Relaxed surfaces of CrPt4Ga2 (P-1)

Miller indices refer to the conventional cell with roughly a = 5.5 Å, b = 6.4 Å, c = 6.7 Å, alpha = 66.8°, beta = 86.4°, gamma = 77.5°. A slab's termination, or an adsorbate's site, needn't be the most stable one. Unless it was free, the lattice is the bulk crystal's, which may come from another functional.

A (010) slab with H added as an adsorbate (4 Cr, 8 Ga, 1 H and 16 Pt atoms, net moment 0.1 μB), relaxed in RPBE with the first 20 atoms held:
29
Lattice="5.5561 0 0 -0.424 6.7674 0 0 0 25.4891" pbc="T T F"
Ga 0.278 5.508 6.138
Pt 2.86 5.207 6.392
Ga 1.852 2.99 7.016
Pt 4.805 3.327 6.956
Pt 0.487 0.849 7.504
Pt 3.317 0.943 7.656
Cr 4.416 5.464 8.605
Cr 1.605 5.581 8.619
Pt 3.068 3.311 9.423
Pt 0.317 3.424 9.613
Ga 4.402 1.121 9.986
Pt 1.412 0.831 10.143
Pt 3.033 5.728 10.971
Ga 0.077 5.435 11.237
Ga 1.852 3.112 11.752
Pt 4.451 2.819 12.017
Pt 0.941 0.948 12.844
Ga 3.506 0.658 13.003
Pt 1.611 5.122 13.375
Pt 4.417 5.236 13.565
Cr 0.337 2.975 14.367
Cr 3.079 3.085 14.387
Pt 4.656 0.822 15.34
Pt 1.866 0.903 15.496
Ga 0.078 5.505 15.953
Pt 2.677 5.16 16.082
H 3.262 0.365 16.477
Pt 4.628 3.311 16.622
Ga 1.616 3.016 16.865

A (010) slab with H added as an adsorbate (4 Cr, 8 Ga, 1 H and 16 Pt atoms, net moment 0.1 μB), relaxed in RPBE with the first 20 atoms held:
29
Lattice="5.5561 0 0 -0.424 6.7674 0 0 0 25.4891" pbc="T T F"
Ga 0.278 5.508 6.138
Pt 2.86 5.207 6.392
Ga 1.852 2.99 7.016
Pt 4.805 3.327 6.956
Pt 0.487 0.849 7.504
Pt 3.317 0.943 7.656
Cr 4.416 5.464 8.605
Cr 1.605 5.581 8.619
Pt 3.068 3.311 9.423
Pt 0.317 3.424 9.613
Ga 4.402 1.121 9.986
Pt 1.412 0.831 10.143
Pt 3.033 5.728 10.971
Ga 0.077 5.435 11.237
Ga 1.852 3.112 11.752
Pt 4.451 2.819 12.017
Pt 0.941 0.948 12.844
Ga 3.506 0.658 13.003
Pt 1.611 5.122 13.375
Pt 4.417 5.236 13.565
Cr 0.345 2.956 14.374
Cr 3.078 3.081 14.372
Pt 4.671 0.736 15.368
Pt 1.92 0.882 15.441
Pt 2.712 5.176 16.05
Ga 0.131 5.481 15.995
Pt 4.621 3.262 16.638
Ga 1.704 2.985 16.844
H 4.585 1.485 16.914

A (010) slab with H added as an adsorbate (4 Cr, 8 Ga, 1 H and 16 Pt atoms, net moment 0.3 μB), relaxed in RPBE with the first 20 atoms held:
29
Lattice="5.5561 0 0 -0.424 6.7674 0 0 0 25.4891" pbc="T T F"
Ga 0.278 5.508 6.138
Pt 2.86 5.207 6.392
Ga 1.852 2.99 7.016
Pt 4.805 3.327 6.956
Pt 0.487 0.849 7.504
Pt 3.317 0.943 7.656
Cr 4.416 5.464 8.605
Cr 1.605 5.581 8.619
Pt 3.068 3.311 9.423
Pt 0.317 3.424 9.613
Ga 4.402 1.121 9.986
Pt 1.412 0.831 10.143
Pt 3.033 5.728 10.971
Ga 0.077 5.435 11.237
Ga 1.852 3.112 11.752
Pt 4.451 2.819 12.017
Pt 0.941 0.948 12.844
Ga 3.506 0.658 13.003
Pt 1.611 5.122 13.375
Pt 4.417 5.236 13.565
Cr 0.325 2.977 14.356
Cr 3.098 3.085 14.406
Pt 4.561 0.885 15.354
Pt 1.84 0.94 15.48
Ga 0.036 5.54 15.916
Pt 2.625 5.193 16.014
Pt 4.617 3.324 16.75
Ga 1.634 3.005 16.894
H 4.72 4.211 18.075

A (010) slab with OH added as an adsorbate (4 Cr, 8 Ga, 1 H, 1 O and 16 Pt atoms, net moment 0.3 μB), relaxed in RPBE with the first 20 atoms held:
30
Lattice="5.5561 0 0 -0.424 6.7674 0 0 0 25.4891" pbc="T T F"
Ga 0.278 5.508 6.138
Pt 2.86 5.207 6.392
Ga 1.852 2.99 7.016
Pt 4.805 3.327 6.956
Pt 0.487 0.849 7.504
Pt 3.317 0.943 7.656
Cr 4.416 5.464 8.605
Cr 1.605 5.581 8.619
Pt 3.068 3.311 9.423
Pt 0.317 3.424 9.613
Ga 4.402 1.121 9.986
Pt 1.412 0.831 10.143
Pt 3.033 5.728 10.971
Ga 0.077 5.435 11.237
Ga 1.852 3.112 11.752
Pt 4.451 2.819 12.017
Pt 0.941 0.948 12.844
Ga 3.506 0.658 13.003
Pt 1.611 5.122 13.375
Pt 4.417 5.236 13.565
Cr 0.328 2.983 14.426
Cr 3.065 3.058 14.384
Pt 4.599 0.833 15.331
Pt 1.864 0.904 15.467
Pt 2.688 5.213 15.963
Ga 0.086 5.519 15.965
Pt 4.656 3.331 16.634
Ga 1.68 3.003 16.936
O 2.857 2.806 18.415
H 2.983 1.861 18.616

A (010) slab (4 Cr, 8 Ga and 16 Pt atoms), relaxed in RPBE with the first 20 atoms held:
28
Lattice="5.5561 0 0 -0.424 6.7674 0 0 0 25.4891" pbc="T T F"
Ga 0.278 5.508 6.138
Pt 2.86 5.207 6.392
Ga 1.852 2.99 7.016
Pt 4.805 3.327 6.956
Pt 0.487 0.849 7.504
Pt 3.317 0.943 7.656
Cr 4.416 5.464 8.605
Cr 1.605 5.581 8.619
Pt 3.068 3.311 9.423
Pt 0.317 3.424 9.613
Ga 4.402 1.121 9.986
Pt 1.412 0.831 10.143
Pt 3.033 5.728 10.971
Ga 0.077 5.435 11.237
Ga 1.852 3.112 11.752
Pt 4.451 2.819 12.017
Pt 0.941 0.948 12.844
Ga 3.506 0.658 13.003
Pt 1.611 5.122 13.375
Pt 4.417 5.236 13.565
Cr 0.326 2.965 14.37
Cr 3.07 3.083 14.383
Pt 4.591 0.834 15.332
Pt 1.865 0.926 15.479
Pt 2.675 5.215 16.033
Ga 0.073 5.553 15.972
Pt 4.621 3.335 16.596
Ga 1.647 3.031 16.852
